Relaxed surfaces of Hf5Ba3O13 (Pmma)

Miller indices refer to the conventional cell with roughly a = 4.1 Å, b = 4.1 Å, c = 35.2 Å. A slab's termination, or an adsorbate's site, needn't be the most stable one. Unless it was free, the lattice is the bulk crystal's, which may come from another functional.

A (001) slab (6 Ba, 10 Hf and 26 O atoms), relaxed in RPBE:
42
Lattice="4.1894 0 0 0 4.1964 0 0 0 49.6644" pbc="T T F"
O 0 1.049 8.246
O 2.095 3.147 8.237
Hf 0 3.147 8.318
Ba 2.095 1.049 10.21
O 0 3.147 10.315
O 0 1.049 12.463
Hf 0 3.147 12.483
O 2.095 3.147 12.471
Ba 2.095 1.049 14.573
O 0 3.147 14.59
O 0 1.049 16.69
Hf 0 3.147 16.729
O 2.095 3.147 16.763
Ba 2.095 1.049 18.857
O 0 3.147 18.863
O 0 1.049 20.727
Hf 0 3.147 20.994
O 2.095 3.147 21.36
O 0 3.147 23.132
Hf 2.095 3.147 23.555
O 2.095 1.049 24.005
O 2.095 3.147 25.66
Hf 2.095 1.049 26.11
O 0 1.049 26.532
O 2.095 1.049 28.305
Hf 0 1.049 28.671
O 0 3.147 28.937
O 0 1.049 30.802
Ba 2.095 3.147 30.807
Hf 0 1.049 32.935
O 2.095 1.049 32.901
O 0 3.147 32.975
O 0 1.049 35.074
Ba 2.095 3.147 35.091
Hf 0 1.049 37.181
O 2.095 1.049 37.193
O 0 3.147 37.201
O 0 1.049 39.349
Ba 2.095 3.147 39.454
Hf 0 1.049 41.346
O 2.095 1.049 41.428
O 0 3.147 41.418

A (001) slab with C added as an adsorbate (12 Ba, 1 C, 20 Hf and 52 O atoms, net moment 2 μB), relaxed in RPBE with the first 74 atoms held:
85
Lattice="4.1894 4.1964 0 -4.1894 4.1964 0 0 0 49.6644" pbc="T T F"
O 0 1.049 6.996
O -2.095 3.147 6.987
O 2.095 3.147 6.987
O 0 5.246 6.996
Hf 0 3.147 7.068
Hf 0 7.344 7.068
Ba -2.095 5.246 8.96
Ba 2.095 5.246 8.96
O 0 3.147 9.065
O 0 7.344 9.065
O 0 1.049 11.213
O -2.095 3.147 11.221
Hf 0 3.147 11.233
O 2.095 3.147 11.221
O 0 5.246 11.213
Hf 0 7.344 11.233
O 0 3.147 13.34
Ba -2.095 5.246 13.323
Ba 2.095 5.246 13.323
O 0 7.344 13.34
O 0 1.049 15.44
O 0 5.246 15.44
O -2.095 3.147 15.513
Hf 0 3.147 15.479
O 2.095 3.147 15.513
Hf 0 7.344 15.479
O 0 3.147 17.613
Ba -2.095 5.246 17.607
Ba 2.095 5.246 17.607
O 0 7.344 17.613
O 0 1.049 19.477
O 0 5.246 19.477
Hf 0 3.147 19.744
Hf 0 7.344 19.744
O -2.095 3.147 20.11
O 2.095 3.147 20.11
O 0 3.147 21.882
O 0 7.344 21.882
Hf -2.095 3.147 22.305
Hf 2.095 3.147 22.305
O -2.095 5.246 22.755
O 2.095 5.246 22.755
O -2.095 3.147 24.41
O 2.095 3.147 24.41
Hf -2.095 5.246 24.86
Hf 2.095 5.246 24.86
O 0 1.049 25.282
O 0 5.246 25.282
O -2.095 5.246 27.055
O 2.095 5.246 27.055
Hf 0 1.049 27.421
Hf 0 5.246 27.421
O 0 3.147 27.687
O 0 7.344 27.687
O 0 1.049 29.552
Ba -2.095 3.147 29.557
Ba 2.095 3.147 29.557
O 0 5.246 29.552
Hf 0 1.049 31.685
O 0 3.147 31.725
O -2.095 5.246 31.651
Hf 0 5.246 31.685
O 2.095 5.246 31.651
O 0 7.344 31.725
O 0 1.049 33.824
Ba -2.095 3.147 33.841
Ba 2.095 3.147 33.841
O 0 5.246 33.824
Hf 0 1.049 35.931
O -2.095 5.246 35.943
Hf 0 5.246 35.931
O 2.095 5.246 35.943
O 0 3.147 35.951
O 0 7.344 35.951
O 0.118 1.05 38.086
Ba 2.073 3.137 38.096
Ba -2.117 3.159 38.096
O -0.095 5.246 38.083
O -0.008 3.154 39.941
O -0.008 7.339 39.942
Hf 0.063 5.247 40.115
Hf -0.169 1.05 40.199
O 2.05 5.248 40.28
O -1.798 5.247 41.017
C -2.85 5.248 41.805

A (001) slab with C added as an adsorbate (12 Ba, 1 C, 20 Hf and 52 O atoms), relaxed in RPBE with the first 74 atoms held:
85
Lattice="4.1894 4.1964 0 -4.1894 4.1964 0 0 0 49.6644" pbc="T T F"
O 0 1.049 6.996
O -2.095 3.147 6.987
O 2.095 3.147 6.987
O 0 5.246 6.996
Hf 0 3.147 7.068
Hf 0 7.344 7.068
Ba -2.095 5.246 8.96
Ba 2.095 5.246 8.96
O 0 3.147 9.065
O 0 7.344 9.065
O 0 1.049 11.213
O -2.095 3.147 11.221
Hf 0 3.147 11.233
O 2.095 3.147 11.221
O 0 5.246 11.213
Hf 0 7.344 11.233
O 0 3.147 13.34
Ba -2.095 5.246 13.323
Ba 2.095 5.246 13.323
O 0 7.344 13.34
O 0 1.049 15.44
O 0 5.246 15.44
O -2.095 3.147 15.513
Hf 0 3.147 15.479
O 2.095 3.147 15.513
Hf 0 7.344 15.479
O 0 3.147 17.613
Ba -2.095 5.246 17.607
Ba 2.095 5.246 17.607
O 0 7.344 17.613
O 0 1.049 19.477
O 0 5.246 19.477
Hf 0 3.147 19.744
Hf 0 7.344 19.744
O -2.095 3.147 20.11
O 2.095 3.147 20.11
O 0 3.147 21.882
O 0 7.344 21.882
Hf -2.095 3.147 22.305
Hf 2.095 3.147 22.305
O -2.095 5.246 22.755
O 2.095 5.246 22.755
O -2.095 3.147 24.41
O 2.095 3.147 24.41
Hf -2.095 5.246 24.86
Hf 2.095 5.246 24.86
O 0 1.049 25.282
O 0 5.246 25.282
O -2.095 5.246 27.055
O 2.095 5.246 27.055
Hf 0 1.049 27.421
Hf 0 5.246 27.421
O 0 3.147 27.687
O 0 7.344 27.687
O 0 1.049 29.552
Ba -2.095 3.147 29.557
Ba 2.095 3.147 29.557
O 0 5.246 29.552
Hf 0 1.049 31.685
O 0 3.147 31.725
O -2.095 5.246 31.651
Hf 0 5.246 31.685
O 2.095 5.246 31.651
O 0 7.344 31.725
O 0 1.049 33.824
Ba -2.095 3.147 33.841
Ba 2.095 3.147 33.841
O 0 5.246 33.824
Hf 0 1.049 35.931
O -2.095 5.246 35.943
Hf 0 5.246 35.931
O 2.095 5.246 35.943
O 0 3.147 35.951
O 0 7.344 35.951
O -0.001 1.121 38.078
Ba -2.053 3.147 38.074
Ba 2.051 3.147 38.073
O -0.001 5.174 38.078
O -0.006 7.343 39.854
O -2.097 5.241 40.092
O 2.093 5.247 40.092
Hf -0.002 1.147 40.177
Hf -0.002 5.148 40.177
O 0.001 3.147 40.32
C -0.004 7.344 41.174
